Relaxed structures from a DFT study of these cases:
- an O vacancy with added 2 H near the interface of amorphous HfO2 on monolayer WSe2
- an O vacancy near the interface of amorphous HfO2 on monolayer WSe2

They can include metastable forms and reference structures, such as a clean host or a free molecule. Learned potentials proposed many of the starting structures, and made any amorphous part.

A periodic cell (H10Hf50O103Se32W16, charge +1, net moment 1 μB), relaxed in HSE06+D3(BJ):
211
Lattice="13.1978 0 0 0 11.4296 0 0 0 20.1295" pbc="T T T"
Se 8.643 0.669 1.535
Se 6.963 3.519 1.526
Se 10.303 3.515 1.541
Se 5.275 6.387 1.55
Se 8.633 6.404 1.527
Se 10.299 9.247 1.55
Se 2 0.651 1.59
Se 5.301 0.691 1.588
Se 11.941 0.67 1.562
Se 0.364 3.522 1.559
Se 3.634 3.498 1.582
Se 2.004 6.391 1.585
Se 11.941 6.374 1.561
Se 0.375 9.237 1.576
Se 3.631 9.279 1.597
Se 6.993 9.27 1.557
W 1.991 2.557 3.229
W 5.317 2.602 3.216
W 8.635 2.578 3.177
W 11.919 2.569 3.218
W 0.358 5.421 3.224
W 3.644 5.419 3.208
W 6.973 5.438 3.157
W 10.278 5.427 3.184
W 2.016 8.294 3.242
W 5.312 8.315 3.182
W 8.637 8.304 3.189
W 11.924 8.277 3.216
W 0.364 11.136 3.243
W 10.287 11.148 3.2
W 6.991 11.171 3.203
W 3.656 11.158 3.25
Se 8.645 0.682 4.839
Se 7.005 3.551 4.818
Se 5.323 6.394 4.795
Se 8.617 6.383 4.814
Se 6.976 9.25 4.837
Se 2.004 0.664 4.902
Se 5.347 0.706 4.879
Se 11.909 0.67 4.88
Se 0.349 3.527 4.881
Se 3.631 3.522 4.853
Se 10.26 3.535 4.851
Se 2.001 6.374 4.867
Se 11.901 6.373 4.872
Se 0.358 9.227 4.892
Se 3.685 9.238 4.885
Se 10.273 9.243 4.861
H 7.593 1.514 6.997
H 5.909 6.625 7.007
H 2.892 5.847 7.072
O 5.234 3.563 7.18
H 8.452 7.096 7.311
H 0.384 0.385 7.507
O 3.535 6.162 7.715
O 0.151 10.902 7.721
H 7.912 1.484 7.845
O 0.988 2.164 7.764
Hf 5.761 1.825 7.859
O 11.014 2.467 7.916
O 6.193 6.303 7.872
O 8.374 7.767 7.998
O 3.958 0.993 8.181
O 2.824 9.47 8.22
O 13.099 5.09 8.507
Hf 12.73 3.216 8.606
O 1.063 7.711 8.583
Hf 4.986 4.778 8.734
O 6.132 11.357 8.845
O 11.935 8.668 8.915
O 10.671 6.421 8.991
Hf 2.396 1.948 9.105
Hf 3.032 7.609 9.101
Hf 0.676 9.692 9.11
O 3.185 3.881 9.223
O 5.111 8.722 9.225
Hf 4.134 10.562 9.245
Hf 9.995 8.273 9.297
Hf 10.083 2.056 9.547
O 5.883 2.936 9.533
Hf 12.711 6.75 9.534
Hf 6.784 7.501 9.47
O 8.821 3.744 9.557
O 2.138 0.028 9.827
O 9.856 11.275 9.772
O 8.114 9.213 9.86
Hf 7.784 11.208 9.94
O 4.38 6.376 10.101
O 0.829 2.919 10.242
O 6.559 5.416 10.21
O 11.82 1.3 10.382
O 11.314 3.621 10.378
Hf 9.904 5.212 10.553
O 1.854 6.253 10.624
O 2.273 9.075 10.649
O 8.803 7.047 10.709
O 8.33 1.535 10.855
Hf 7.266 3.395 10.948
O 13.079 10.545 10.938
O 3.215 2.171 11.123
Hf 2.321 4.321 11.075
O 13.166 7.968 11.192
O 10.495 8.986 11.214
O 4.372 10.802 11.305
O 11.549 6.093 11.352
Hf 11.191 11.053 11.413
O 6.411 7.886 11.564
O 7.101 10.528 11.701
Hf 1.715 10.971 11.84
Hf 12.656 2.606 11.866
Hf 5.282 6.106 11.909
O 8.821 4.374 12.06
Hf 1.766 7.722 12.133
Hf 8.471 8.731 12.083
O 6.325 1.891 12.235
O 3.783 4.779 12.326
Hf 4.419 1.295 12.403
O 0.848 4.212 12.416
O 6.3 4.425 12.549
O 3.856 7.847 12.484
Hf 5.289 9.386 12.627
O 0.783 1.225 12.673
Hf 11.727 7.632 12.662
O 11.272 1.197 12.798
O 9.371 10.674 12.896
Hf 7.639 0.519 13.188
O 1.381 9.478 13.181
O 2.98 0.172 13.325
O 11.767 3.682 13.361
O 9.763 8.052 13.507
O 0.461 7.024 13.562
O 11.932 9.52 13.645
O 5.611 11.314 13.636
O 8.583 2.249 13.717
O 7.154 8.943 13.695
O 3.712 2.506 13.942
Hf 7.878 4.236 13.898
O 8.004 6.231 14.105
O 11.44 6.183 14.14
O 5.283 6.339 14.06
Hf 0.002 5.027 14.156
Hf 10.531 2.385 14.291
Hf 4.365 4.364 14.405
Hf 1.914 1.544 14.469
O 2.776 5.586 14.604
O 4.823 9.016 14.649
O 0.686 3.103 14.848
Hf 10.276 10.033 14.796
O 6.305 3.868 15.081
O 9.603 4.237 15.132
Hf 6.665 7.559 15.111
Hf 0.377 9.431 15.063
O 7.686 11.371 15.132
Hf 9.763 6.489 15.178
O 10.188 0.652 15.335
Hf 3.531 7.288 15.276
O 1.281 11.246 15.444
Hf 5.632 10.745 15.593
O 2.062 8.571 15.777
O 10.214 8.348 15.941
O 11.967 10.36 15.981
O 11.506 2.584 16.126
O 13.154 5.178 16.161
O 7.988 6.872 16.449
O 5.224 7.098 16.419
O 2.321 2.078 16.468
O 4.277 3.961 16.499
O 6.689 9.365 16.613
O 6.097 1.132 16.678
O 12.899 8.027 16.849
O 4.036 11.085 16.837
O 8.163 2.837 16.894
Hf 0.253 3.21 16.916
Hf 8.333 0.765 16.973
Hf 6.234 3.398 17.081
O 10.218 5.809 17.085
O 2.982 6.604 17.095
Hf 11.417 0.565 17.163
O 9.649 10.589 17.175
Hf 10.11 3.71 17.296
Hf 1.976 0.165 17.422
O 0.108 1.188 17.597
Hf 1.695 8.015 17.84
Hf 10.803 8.889 17.823
Hf 12.394 6.123 17.916
O 9.989 1.668 18.025
O 6.476 5.151 18.037
Hf 3.248 3.13 18.068
O 11.922 4.094 18.178
Hf 4.757 6.494 18.248
Hf 8.18 6.435 18.337
O 1.402 9.961 18.301
O 1.452 3.772 18.354
Hf 5.111 0.518 18.454
O 7.341 0.043 18.571
O 8.875 8.374 18.617
Hf 7.085 9.43 18.583
O 5.252 2.596 18.66
O 11.794 10.513 18.687
O 3.143 1.153 18.789
O 9.015 4.579 18.94
O 0.816 6.624 18.883
O 11.26 7.376 18.937
O 6.48 7.492 18.927
O 3.621 8.099 18.935
H 12.742 10.379 18.864
O 3.653 4.973 19.131
H 2.734 5.281 19.23
H 4.117 8.927 19.162
O 5.273 10.098 19.172
H 8.508 4.007 19.525

A periodic cell (H10Hf50O103Se32W16, charge +1, net moment 1 μB), relaxed in HSE06+D3(BJ):
211
Lattice="13.1978 0 0 0 11.4296 0 0 0 20.1295" pbc="T T T"
Se 8.65 0.692 1.542
Se 6.968 3.543 1.53
Se 10.313 3.539 1.545
Se 8.639 6.426 1.532
Se 2.008 0.673 1.601
Se 5.308 0.71 1.597
Se 11.943 0.69 1.575
Se 0.372 3.543 1.566
Se 3.641 3.518 1.588
Se 2.009 6.414 1.588
Se 5.282 6.408 1.554
Se 11.947 6.4 1.565
Se 0.38 9.262 1.583
Se 3.637 9.304 1.601
Se 7 9.292 1.56
Se 10.304 9.276 1.562
W 1.999 2.58 3.239
W 5.325 2.624 3.221
W 8.642 2.604 3.179
W 11.925 2.593 3.227
W 0.363 5.445 3.228
W 3.65 5.441 3.212
W 10.286 5.45 3.189
W 6.979 5.459 3.164
W 2.022 8.317 3.246
W 5.318 8.338 3.184
W 8.642 8.325 3.195
W 11.93 8.301 3.223
W 7.001 11.193 3.21
W 10.287 11.176 3.218
W 0.369 11.158 3.253
W 3.665 11.179 3.262
Se 7.015 3.571 4.823
Se 5.327 6.417 4.797
Se 8.624 6.404 4.819
Se 6.98 9.269 4.84
Se 2.01 0.687 4.912
Se 5.361 0.729 4.887
Se 8.641 0.725 4.856
Se 11.915 0.695 4.891
Se 3.641 3.547 4.861
Se 0.356 3.552 4.888
Se 10.265 3.56 4.856
Se 2.007 6.397 4.869
Se 11.908 6.396 4.877
Se 0.365 9.248 4.9
Se 3.692 9.257 4.89
Se 10.278 9.264 4.87
H 5.886 6.645 7.004
H 2.879 5.82 7.075
O 5.287 3.541 7.178
H 8.456 7.095 7.292
H 0.372 0.376 7.511
H 8.459 11.006 7.503
H 8.299 10.266 7.577
O 3.535 6.143 7.7
O 0.142 10.89 7.715
O 0.98 2.149 7.757
Hf 5.759 1.809 7.909
O 11.018 2.456 7.902
O 6.178 6.311 7.862
O 8.381 7.756 7.989
O 3.955 0.992 8.174
O 2.826 9.452 8.2
O 13.107 5.082 8.489
Hf 12.727 3.21 8.6
O 1.065 7.7 8.569
Hf 4.983 4.773 8.717
O 11.94 8.651 8.908
O 6.073 11.339 8.876
O 10.681 6.402 8.987
Hf 2.386 1.938 9.099
Hf 3.029 7.595 9.091
Hf 0.673 9.68 9.104
O 3.185 3.866 9.205
O 5.101 8.696 9.236
Hf 10.006 8.25 9.296
Hf 4.115 10.542 9.251
Hf 10.08 2.042 9.527
Hf 12.724 6.733 9.531
Hf 6.794 7.487 9.466
O 5.846 2.904 9.55
O 8.824 3.735 9.553
O 2.133 0.015 9.81
O 9.883 11.266 9.782
O 8.122 9.184 9.864
Hf 7.803 11.191 9.86
O 4.349 6.336 10.101
O 0.833 2.919 10.233
O 6.551 5.4 10.179
O 11.826 1.301 10.372
O 11.32 3.616 10.361
Hf 9.913 5.198 10.552
O 1.827 6.242 10.612
O 2.28 9.062 10.631
O 8.808 7.026 10.703
O 8.317 1.511 10.834
Hf 7.274 3.38 10.935
O 13.09 10.542 10.93
O 3.209 2.153 11.115
Hf 2.324 4.318 11.061
O 13.166 7.97 11.184
O 10.503 8.971 11.208
O 11.559 6.083 11.349
O 4.337 10.789 11.313
Hf 11.201 11.048 11.406
O 6.411 7.865 11.555
O 7.105 10.525 11.659
Hf 1.73 10.968 11.834
Hf 12.661 2.6 11.857
Hf 5.276 6.091 11.899
O 8.824 4.354 12.051
Hf 1.763 7.718 12.124
Hf 8.472 8.735 12.067
O 6.323 1.895 12.232
O 3.779 4.763 12.325
Hf 4.418 1.293 12.401
O 0.856 4.206 12.409
O 6.311 4.424 12.526
O 3.855 7.835 12.47
Hf 5.29 9.377 12.604
O 0.788 1.219 12.663
Hf 11.725 7.629 12.653
O 11.277 1.194 12.79
O 9.377 10.664 12.882
Hf 7.639 0.51 13.146
O 1.388 9.474 13.171
O 2.981 0.171 13.332
O 11.769 3.68 13.348
O 9.761 8.048 13.5
O 0.461 7.024 13.556
O 11.934 9.517 13.638
O 5.615 11.303 13.609
O 8.586 2.239 13.703
O 7.155 8.942 13.676
O 3.71 2.502 13.938
Hf 7.874 4.223 13.887
O 5.278 6.328 14.05
Hf 0.004 5.024 14.145
O 8.001 6.22 14.093
O 11.44 6.18 14.132
Hf 10.531 2.382 14.277
Hf 4.352 4.362 14.404
Hf 1.91 1.54 14.463
O 2.766 5.589 14.597
O 4.826 9.011 14.628
O 0.684 3.102 14.841
Hf 10.273 10.027 14.785
O 6.296 3.862 15.066
O 9.603 4.233 15.12
Hf 6.663 7.554 15.089
Hf 0.375 9.425 15.056
O 7.686 11.369 15.103
Hf 9.76 6.484 15.163
O 10.189 0.649 15.325
Hf 3.531 7.29 15.264
O 1.274 11.243 15.439
Hf 5.635 10.745 15.569
O 2.067 8.576 15.77
O 10.22 8.341 15.931
O 11.964 10.353 15.976
O 11.506 2.583 16.116
O 13.154 5.176 16.151
O 7.986 6.881 16.432
O 5.225 7.102 16.404
O 2.32 2.077 16.462
O 4.272 3.962 16.494
O 6.688 9.368 16.596
O 6.098 1.131 16.655
O 12.908 8.025 16.836
O 4.038 11.083 16.82
Hf 8.331 0.763 16.945
O 8.161 2.836 16.876
Hf 0.252 3.209 16.908
Hf 6.233 3.396 17.066
O 10.207 5.807 17.077
O 2.985 6.606 17.086
Hf 11.415 0.564 17.151
O 9.643 10.584 17.157
Hf 10.108 3.707 17.284
Hf 1.976 0.162 17.413
O 0.106 1.187 17.589
Hf 1.698 8.014 17.833
Hf 10.801 8.891 17.81
Hf 12.396 6.124 17.903
O 9.985 1.666 18.009
O 6.479 5.15 18.018
Hf 3.247 3.127 18.062
O 11.921 4.096 18.167
Hf 4.761 6.494 18.234
O 1.452 3.771 18.347
Hf 8.184 6.434 18.317
O 1.406 9.96 18.297
Hf 5.113 0.513 18.432
O 7.341 0.044 18.548
O 5.255 2.59 18.646
O 8.878 8.374 18.607
Hf 7.088 9.431 18.563
O 11.786 10.515 18.681
O 3.146 1.148 18.779
O 9.013 4.577 18.932
O 0.816 6.623 18.873
O 11.263 7.376 18.923
O 6.484 7.492 18.913
O 3.624 8.095 18.934
H 12.733 10.383 18.862
O 3.659 4.973 19.123
H 2.741 5.282 19.225
H 4.12 8.922 19.159
O 5.279 10.099 19.165
H 8.501 4.007 19.514

A periodic cell (H10Hf50O103Se32W16), relaxed in HSE06+D3(BJ):
211
Lattice="13.1978 0 0 0 11.4296 0 0 0 20.1295" pbc="T T T"
Se 8.594 0.655 1.524
Se 6.919 3.495 1.517
Se 10.252 3.491 1.542
Se 5.225 6.362 1.537
Se 8.588 6.383 1.516
Se 10.252 9.226 1.54
Se 6.946 9.253 1.548
Se 1.939 0.639 1.566
Se 5.256 0.673 1.563
Se 11.891 0.657 1.551
Se 0.315 3.502 1.555
Se 3.588 3.477 1.575
Se 11.893 6.349 1.552
Se 1.955 6.362 1.577
Se 0.324 9.213 1.561
Se 3.58 9.244 1.572
W 6.924 5.417 3.14
W 1.945 2.537 3.221
W 11.872 2.548 3.215
W 5.271 2.575 3.205
W 8.582 2.554 3.179
W 0.31 5.399 3.219
W 3.598 5.396 3.201
W 10.23 5.406 3.178
W 1.967 8.27 3.225
W 5.262 8.292 3.165
W 8.589 8.283 3.176
W 11.876 8.255 3.203
W 0.313 11.115 3.226
W 3.599 11.131 3.208
W 10.237 11.13 3.182
W 6.942 11.155 3.192
Se 5.266 0.661 4.838
Se 8.601 0.655 4.837
Se 6.948 3.539 4.811
Se 10.209 3.513 4.848
Se 5.28 6.374 4.786
Se 8.565 6.362 4.803
Se 6.925 9.232 4.823
Se 10.224 9.226 4.846
Se 1.962 0.636 4.881
Se 11.859 0.644 4.87
Se 0.305 3.504 4.877
Se 3.594 3.497 4.851
Se 1.957 6.355 4.86
Se 11.853 6.354 4.864
Se 0.311 9.207 4.876
Se 3.635 9.223 4.861
H 7.072 1.458 6.6
H 5.882 6.649 7.04
H 2.912 5.816 7.069
O 5.226 3.498 7.235
H 8.512 7.073 7.33
H 0.404 0.365 7.52
O 3.554 6.138 7.708
O 0.175 10.877 7.723
O 0.999 2.134 7.777
Hf 5.84 1.778 7.947
O 11.038 2.46 7.913
O 6.191 6.314 7.891
O 8.435 7.744 8.017
O 3.983 0.941 8.194
O 2.859 9.432 8.216
O 13.124 5.07 8.505
H 8.175 1.331 8.6
Hf 12.748 3.197 8.629
O 1.086 7.695 8.58
Hf 5.015 4.749 8.744
O 11.973 8.649 8.94
O 10.716 6.403 9.044
O 6.111 11.317 8.966
Hf 2.428 1.914 9.097
Hf 3.048 7.574 9.104
Hf 0.701 9.676 9.121
O 3.207 3.835 9.222
Hf 10.044 8.261 9.335
O 5.104 8.64 9.277
Hf 4.14 10.528 9.275
Hf 10.062 2.017 9.504
Hf 6.851 7.499 9.486
O 5.964 2.976 9.592
O 8.847 3.718 9.625
Hf 12.772 6.718 9.572
O 9.914 11.239 9.801
O 2.152 11.42 9.828
O 8.157 9.218 9.875
Hf 7.848 11.235 9.943
O 6.569 5.491 10.219
O 4.244 6.23 10.168
O 0.864 2.909 10.252
O 11.829 1.302 10.379
O 11.348 3.618 10.376
Hf 9.956 5.19 10.6
O 1.74 6.221 10.633
O 2.298 9.039 10.646
O 8.846 7.048 10.745
O 13.11 10.548 10.948
Hf 7.325 3.353 11.015
O 8.408 1.474 11.076
O 3.232 2.122 11.124
Hf 2.357 4.325 11.059
O 13.173 7.991 11.217
O 10.535 8.974 11.252
O 4.341 10.774 11.347
O 11.6 6.068 11.403
Hf 11.225 11.062 11.423
O 6.427 7.879 11.579
O 7.117 10.512 11.719
Hf 12.679 2.603 11.863
Hf 5.291 6.095 11.906
Hf 1.75 10.957 11.854
O 8.868 4.383 12.116
Hf 1.776 7.713 12.145
Hf 8.496 8.748 12.101
O 6.318 1.902 12.271
Hf 4.419 1.284 12.433
O 0.889 4.183 12.426
O 3.806 4.731 12.355
O 6.35 4.438 12.549
O 3.869 7.828 12.503
Hf 5.318 9.381 12.627
O 0.805 1.209 12.673
Hf 11.747 7.634 12.681
O 11.307 1.198 12.815
O 9.401 10.664 12.917
Hf 7.664 0.534 13.163
O 1.41 9.46 13.188
O 2.99 0.161 13.366
O 11.772 3.688 13.351
O 0.476 7.017 13.574
O 9.789 8.077 13.559
O 5.63 11.307 13.634
O 7.188 8.939 13.713
O 11.973 9.512 13.681
O 8.591 2.266 13.782
Hf 7.892 4.247 13.937
O 3.712 2.494 13.972
Hf 0.015 5.014 14.14
O 8.027 6.24 14.142
O 5.301 6.329 14.068
O 11.453 6.19 14.171
Hf 10.551 2.382 14.294
Hf 4.348 4.365 14.415
Hf 1.906 1.531 14.478
O 2.774 5.599 14.593
O 4.864 9.015 14.648
O 0.67 3.083 14.846
Hf 10.315 10.01 14.8
O 6.292 3.88 15.09
Hf 6.678 7.562 15.117
Hf 0.4 9.394 15.103
O 7.677 11.404 15.143
O 9.627 4.256 15.168
Hf 9.782 6.5 15.208
O 10.222 0.631 15.328
Hf 3.559 7.301 15.253
O 1.266 11.251 15.463
Hf 5.64 10.761 15.59
O 2.172 8.646 15.77
O 10.23 8.353 16.005
O 11.974 10.329 16.034
O 11.505 2.582 16.137
O 13.173 5.154 16.143
O 5.233 7.107 16.421
O 2.3 2.088 16.485
O 4.26 3.969 16.517
O 7.99 6.896 16.483
O 6.682 9.382 16.63
O 6.082 1.165 16.683
O 13.062 7.959 16.712
O 4.038 11.107 16.836
O 8.15 2.863 16.904
Hf 0.25 3.206 16.917
Hf 8.306 0.79 16.978
Hf 6.213 3.391 17.08
O 10.217 5.831 17.121
O 2.988 6.592 17.067
Hf 11.407 0.567 17.164
O 9.598 10.624 17.205
Hf 10.115 3.728 17.302
Hf 1.959 0.163 17.428
O 0.093 1.185 17.614
Hf 1.723 8.016 17.809
Hf 12.421 6.16 17.854
Hf 10.66 8.938 17.905
O 9.98 1.685 18.022
O 6.462 5.147 18.049
Hf 3.228 3.131 18.083
O 11.93 4.128 18.163
Hf 4.736 6.479 18.236
O 1.39 9.954 18.295
O 1.433 3.766 18.373
Hf 8.133 6.419 18.361
Hf 5.09 0.531 18.459
O 7.301 0.054 18.573
Hf 7.033 9.439 18.602
O 5.233 2.603 18.673
O 8.832 8.378 18.695
O 11.737 10.533 18.722
O 3.125 1.153 18.8
O 9 4.579 18.948
O 0.827 6.631 18.854
O 11.338 7.443 18.902
O 6.446 7.49 18.931
O 3.628 8.089 18.924
H 12.679 10.372 18.899
O 3.623 4.978 19.137
H 2.704 5.288 19.234
H 4.12 8.918 19.155
O 5.234 10.101 19.179
H 8.502 3.992 19.526

A periodic cell (H10Hf50O103Se32W16), relaxed in HSE06+D3(BJ):
211
Lattice="13.1978 0 0 0 11.4296 0 0 0 20.1295" pbc="T T T"
Se 6.937 3.506 1.535
Se 8.607 6.393 1.538
Se 1.968 0.65 1.617
Se 5.272 0.678 1.593
Se 8.619 0.658 1.554
Se 11.909 0.661 1.596
Se 0.342 3.506 1.589
Se 3.606 3.482 1.604
Se 10.281 3.503 1.56
Se 1.973 6.377 1.598
Se 5.245 6.37 1.559
Se 11.911 6.369 1.572
Se 0.343 9.233 1.596
Se 10.27 9.246 1.577
Se 3.598 9.267 1.603
Se 6.964 9.256 1.565
W 5.295 2.584 3.229
W 8.606 2.57 3.191
W 11.893 2.561 3.247
W 0.328 5.414 3.24
W 3.614 5.403 3.223
W 6.946 5.423 3.166
W 10.251 5.418 3.198
W 5.282 8.303 3.186
W 8.605 8.292 3.203
W 11.894 8.268 3.235
W 10.25 11.144 3.235
W 6.958 11.157 3.21
W 1.974 2.55 3.267
W 1.987 8.282 3.254
W 0.335 11.127 3.271
W 3.633 11.144 3.26
Se 6.975 3.543 4.831
Se 5.292 6.381 4.794
Se 8.585 6.37 4.826
Se 6.942 9.238 4.846
Se 1.987 0.648 4.926
Se 5.319 0.684 4.883
Se 8.594 0.682 4.871
Se 11.88 0.662 4.911
Se 0.324 3.524 4.908
Se 3.634 3.513 4.892
Se 10.226 3.529 4.869
Se 1.973 6.363 4.88
Se 11.871 6.364 4.889
Se 0.332 9.213 4.912
Se 3.659 9.225 4.894
Se 10.239 9.229 4.881
H 5.801 6.784 6.976
H 2.764 5.798 7.178
O 5.511 3.403 7.321
H 8.517 7.107 7.294
H 0.368 0.381 7.538
O 3.491 6.173 7.685
O 0.148 10.882 7.705
O 0.955 2.101 7.77
O 6.118 6.424 7.812
O 11.002 2.497 7.873
O 8.439 7.777 7.981
O 2.828 9.416 8.229
O 4.054 0.994 8.405
Hf 5.872 1.777 8.357
H 7.996 1.389 8.495
O 13.101 5.09 8.465
Hf 12.722 3.216 8.592
O 1.038 7.714 8.556
O 6.15 11.006 8.614
Hf 4.991 4.816 8.659
O 11.945 8.655 8.94
O 10.689 6.396 9.027
Hf 2.364 1.917 9.13
O 3.158 3.812 9.075
Hf 0.66 9.686 9.115
Hf 2.962 7.541 9.159
Hf 4.166 10.464 9.244
Hf 10.022 8.257 9.33
Hf 6.836 7.567 9.438
O 4.978 8.511 9.365
Hf 10.06 2.045 9.489
O 8.775 3.702 9.6
Hf 12.745 6.715 9.577
O 9.845 11.29 9.709
O 5.74 3.232 9.785
O 2.108 11.41 9.837
O 8.144 9.223 9.882
Hf 7.762 11.249 9.891
H 6.465 1.249 10.144
O 6.464 5.699 10.109
O 0.855 2.965 10.217
O 4.014 5.979 10.228
O 11.831 1.331 10.307
O 11.317 3.636 10.338
Hf 9.908 5.194 10.586
O 1.626 6.264 10.598
O 8.841 7.049 10.745
O 2.235 9.047 10.655
O 13.035 10.562 10.944
Hf 7.334 3.206 11.037
Hf 2.444 4.391 10.976
O 8.529 1.457 11.127
O 3.224 2.186 11.122
O 13.123 8.008 11.233
O 10.502 9.012 11.239
O 4.409 10.781 11.283
O 11.549 6.074 11.395
Hf 11.148 11.113 11.363
O 6.417 7.902 11.579
O 7.122 10.533 11.7
Hf 12.7 2.646 11.827
Hf 1.67 10.955 11.84
Hf 5.27 6.087 11.859
O 8.878 4.297 12.095
Hf 8.478 8.763 12.083
Hf 1.729 7.725 12.157
Hf 4.423 1.286 12.396
O 6.344 1.93 12.414
O 0.932 4.233 12.377
O 6.406 4.484 12.447
O 3.815 4.693 12.393
O 3.844 7.815 12.443
Hf 5.305 9.377 12.602
O 0.785 1.233 12.656
O 11.294 1.243 12.736
Hf 11.712 7.636 12.687
O 9.409 10.657 12.923
Hf 7.685 0.514 13.181
O 1.388 9.466 13.192
O 2.98 0.162 13.289
O 11.813 3.7 13.336
O 9.764 8.065 13.549
O 0.455 7.051 13.603
O 5.617 11.283 13.62
O 7.178 8.954 13.711
O 11.963 9.477 13.731
O 8.607 2.242 13.825
Hf 7.87 4.218 13.904
O 3.72 2.46 13.976
O 5.274 6.308 14.041
Hf 0.057 5.02 14.119
O 8.014 6.211 14.115
O 11.452 6.178 14.164
Hf 10.573 2.386 14.26
Hf 4.297 4.359 14.409
Hf 1.908 1.52 14.456
O 2.72 5.606 14.586
O 4.844 8.991 14.624
O 0.699 3.087 14.829
Hf 10.299 9.983 14.81
O 6.255 3.863 15.045
O 9.621 4.253 15.149
Hf 6.66 7.535 15.071
Hf 0.385 9.355 15.118
O 7.689 11.388 15.149
O 10.34 0.604 15.248
Hf 9.77 6.474 15.185
Hf 3.544 7.294 15.251
O 1.252 11.241 15.44
Hf 5.632 10.74 15.568
O 2.181 8.648 15.782
O 10.233 8.311 16.003
O 11.504 2.589 16.121
O 13.172 5.143 16.131
O 11.969 10.246 16.112
O 7.971 6.899 16.447
O 5.229 7.092 16.401
O 2.301 2.073 16.473
O 4.239 3.977 16.521
O 6.657 9.371 16.626
O 6.074 1.144 16.669
O 13.093 7.91 16.706
O 4.03 11.089 16.816
O 8.131 2.858 16.893
Hf 0.246 3.205 16.898
Hf 8.281 0.78 16.99
Hf 6.194 3.377 17.045
Hf 11.408 0.564 17.118
O 10.167 5.821 17.128
O 2.988 6.578 17.067
O 9.585 10.617 17.112
Hf 10.103 3.719 17.282
Hf 1.946 0.145 17.405
O 0.087 1.174 17.592
Hf 12.425 6.157 17.843
Hf 1.73 7.999 17.822
Hf 10.664 8.949 17.879
O 9.966 1.664 17.984
O 6.47 5.129 18.014
Hf 3.216 3.114 18.077
O 11.917 4.125 18.145
Hf 4.744 6.451 18.215
Hf 8.152 6.406 18.314
O 1.395 9.94 18.29
Hf 5.074 0.51 18.437
O 1.424 3.75 18.368
O 7.298 0.036 18.576
O 5.228 2.583 18.65
Hf 7.015 9.412 18.585
O 8.831 8.379 18.669
O 11.661 10.576 18.75
O 3.116 1.132 18.788
O 8.993 4.562 18.949
O 0.822 6.613 18.864
O 6.451 7.465 18.92
O 11.342 7.454 18.877
O 3.637 8.053 18.943
H 12.593 10.431 18.97
O 3.629 4.959 19.142
H 2.713 5.276 19.241
H 4.124 8.885 19.171
O 5.226 10.093 19.186
H 8.464 3.98 19.501
